Relaxed point defects in Pt5ScSi (P4/mmm)

Each is one defect in a periodic cell, named by the atoms that it adds and removes. Nearby atoms may have rearranged, and its site needn't be the most stable one. Unless it was free, the lattice is the bulk crystal's, which may come from another functional.

One Sc vacancy (Pt40Sc7Si8), relaxed in PBEsol:
55
Lattice="0 -7.864 6.9743 -7.864 0 6.9743 -15.728 -15.728 13.9486" pbc="T T T"
Pt -1.965 -3.935 4.945
Pt -3.935 -1.965 4.945
Pt -7.863 -7.863 6.974
Pt -3.933 -7.863 6.974
Sc -5.898 -5.898 6.974
Pt -7.863 -3.933 6.974
Pt -3.933 -3.933 6.974
Pt -7.861 -9.831 9.004
Pt -3.935 -9.831 9.004
Pt -9.831 -7.861 9.004
Pt -5.898 -7.864 9.009
Pt -7.864 -5.898 9.009
Pt -9.831 -3.935 9.004
Si -11.8 -11.8 10.473
Si -7.86 -7.86 10.473
Pt -9.831 -11.799 11.919
Pt -5.898 -11.796 11.914
Pt -11.799 -9.831 11.919
Pt -7.861 -9.829 11.919
Pt -9.829 -7.861 11.919
Pt -5.898 -7.84 11.93
Pt -11.796 -5.898 11.914
Pt -7.84 -5.898 11.93
Pt -15.684 -15.684 13.949
Pt -11.84 -15.684 13.949
Sc -9.85 -13.762 13.949
Pt -15.684 -11.84 13.949
Pt -11.84 -11.84 13.949
Sc -13.762 -9.85 13.949
Sc -9.83 -9.83 13.949
Pt -15.725 -17.693 15.978
Pt -11.799 -17.693 15.978
Pt -17.693 -15.725 15.978
Pt -13.762 -15.704 15.968
Pt -15.704 -13.762 15.968
Pt -11.82 -13.762 15.968
Pt -17.693 -11.799 15.978
Pt -13.762 -11.82 15.968
Si -15.724 -19.664 17.447
Si -19.664 -15.724 17.447
Si -15.724 -15.724 17.424
Si -11.8 -15.724 17.424
Si -15.724 -11.8 17.424
Si -11.8 -11.8 17.424
Pt -13.762 -19.684 18.904
Pt -15.725 -17.695 18.893
Pt -17.695 -15.725 18.893
Pt -13.762 -15.728 18.888
Pt -19.684 -13.762 18.904
Pt -15.728 -13.762 18.888
Sc -17.674 -21.626 20.923
Sc -21.626 -17.674 20.923
Sc -17.694 -17.694 20.923
Pt -19.66 -21.626 22.958
Pt -21.626 -19.66 22.958

One Pt vacancy (Pt39Sc8Si8), relaxed in PBEsol:
55
Lattice="0 -7.864 6.9743 -7.864 0 6.9743 -15.728 -15.728 13.9486" pbc="T T T"
Si -3.932 -3.932 3.487
Si 0 -3.932 3.487
Si -3.932 0 3.487
Pt -1.963 -3.941 4.948
Pt -3.941 -1.963 4.948
Pt -7.864 -7.864 6.974
Pt -3.903 -7.864 6.974
Sc -5.894 -5.894 6.974
Sc -1.921 -5.943 6.974
Pt -7.864 -3.903 6.974
Pt -3.932 -3.932 6.974
Sc -5.943 -1.921 6.974
Pt -7.864 -9.831 8.99
Pt -3.923 -9.827 9.001
Pt -9.831 -7.864 8.99
Pt -5.897 -7.864 8.99
Pt -7.864 -5.897 8.99
Pt -9.827 -3.923 9.001
Si -11.796 -11.796 10.461
Si -7.864 -11.796 10.461
Si -11.796 -7.864 10.461
Si -7.864 -7.864 10.463
Pt -9.827 -11.787 11.922
Pt -5.901 -11.787 11.922
Pt -11.787 -9.827 11.922
Pt -7.864 -9.819 11.915
Pt -9.819 -7.864 11.915
Pt -5.909 -7.864 11.915
Pt -11.787 -5.901 11.922
Pt -7.864 -5.909 11.915
Pt -11.825 -15.728 13.949
Sc -13.807 -13.807 13.949
Sc -9.834 -13.758 13.949
Pt -15.728 -11.825 13.949
Pt -11.796 -11.796 13.949
Sc -13.758 -9.834 13.949
Sc -9.785 -9.785 13.949
Pt -15.728 -17.683 15.982
Pt -11.805 -17.691 15.975
Pt -17.683 -15.728 15.982
Pt -13.773 -15.728 15.982
Pt -15.728 -13.773 15.982
Pt -11.805 -13.765 15.975
Pt -17.691 -11.805 15.975
Pt -13.765 -11.805 15.975
Si -15.728 -15.728 17.434
Pt -13.765 -19.669 18.897
Pt -15.728 -17.695 18.908
Pt -17.695 -15.728 18.908
Pt -13.761 -15.728 18.908
Pt -19.669 -13.765 18.897
Pt -15.728 -13.761 18.908
Sc -17.698 -17.698 20.923
Pt -19.651 -21.629 22.949
Pt -21.629 -19.651 22.949

One Si vacancy (Pt40Sc8Si7), relaxed in PBEsol:
55
Lattice="0 -7.864 6.9743 -7.864 0 6.9743 -15.728 -15.728 13.9486" pbc="T T T"
Si -3.932 -3.932 3.487
Pt -1.963 -3.931 4.941
Pt -3.931 -1.963 4.941
Sc -5.907 -5.907 6.948
Pt -3.932 -7.864 6.974
Pt -7.864 -3.932 6.974
Pt -3.932 -3.932 6.974
Pt -7.864 -9.835 9.007
Pt -3.931 -9.827 9.007
Pt -9.835 -7.864 9.007
Pt -5.893 -7.864 9.007
Pt -7.864 -5.893 9.007
Pt -9.827 -3.931 9.007
Si -11.796 -11.796 10.461
Si -7.864 -7.864 10.461
Pt -9.827 -11.797 11.916
Pt -5.901 -11.797 11.916
Pt -11.797 -9.827 11.916
Pt -7.864 -9.835 11.916
Pt -9.835 -7.864 11.916
Pt -5.893 -7.864 11.916
Pt -11.797 -5.901 11.916
Pt -7.864 -5.893 11.916
Pt -11.796 -15.728 13.949
Sc -9.822 -13.771 13.923
Pt -15.728 -11.796 13.949
Pt -11.796 -11.796 13.949
Sc -13.771 -9.822 13.923
Pt -15.728 -15.728 13.96
Sc -13.771 -13.771 13.975
Sc -9.822 -9.822 13.975
Pt -11.797 -17.691 15.982
Pt -15.728 -17.645 16.013
Pt -17.645 -15.728 16.013
Pt -13.811 -15.728 16.013
Pt -15.728 -13.811 16.013
Pt -11.797 -13.765 15.982
Pt -17.691 -11.797 15.982
Pt -13.765 -11.797 15.982
Si -15.728 -19.619 17.436
Si -19.619 -15.728 17.436
Si -11.838 -15.728 17.436
Si -15.728 -11.838 17.436
Pt -13.765 -19.659 18.89
Pt -15.728 -17.645 18.858
Pt -17.645 -15.728 18.858
Pt -13.811 -15.728 18.858
Pt -19.659 -13.765 18.89
Pt -15.728 -13.811 18.858
Sc -17.686 -21.635 20.949
Sc -21.635 -17.686 20.949
Sc -17.686 -17.686 20.897
Pt -15.728 -15.728 20.911
Pt -19.659 -21.629 22.956
Pt -21.629 -19.659 22.956
